Relaxed point defects in Y2ThCu4 (Imm2)

Each is one defect in a periodic cell, named by the atoms that it adds and removes. Nearby atoms may have rearranged, and its site needn't be the most stable one. Unless it was free, the lattice is the bulk crystal's, which may come from another functional.

One interstitial H atom (Cu8HTh2Y4, net moment 0.6 μB), relaxed in r2SCAN with the lattice free:
15
Lattice="3.6986 4.2225 0 7.3931 0.0037 0 -1.843 10.5507 -9.3226" pbc="T T T"
Y 1.869 12.652 -9.275
Y 5.566 12.654 -9.253
Cu 0.02 10.541 -8.104
Cu 3.716 10.543 -8.099
Cu 3.737 8.411 -6.816
Cu -0.003 8.452 -6.816
Y 9.272 10.532 -5.895
Y 5.553 10.557 -5.895
H 0.018 6.32 -4.695
Th 3.708 4.1 -3.444
Th 0.022 4.322 -3.444
Cu 5.41 6.32 -2.485
Cu 9.411 6.328 -2.485
Cu 5.561 4.213 -1.159
Cu 9.258 4.215 -1.159
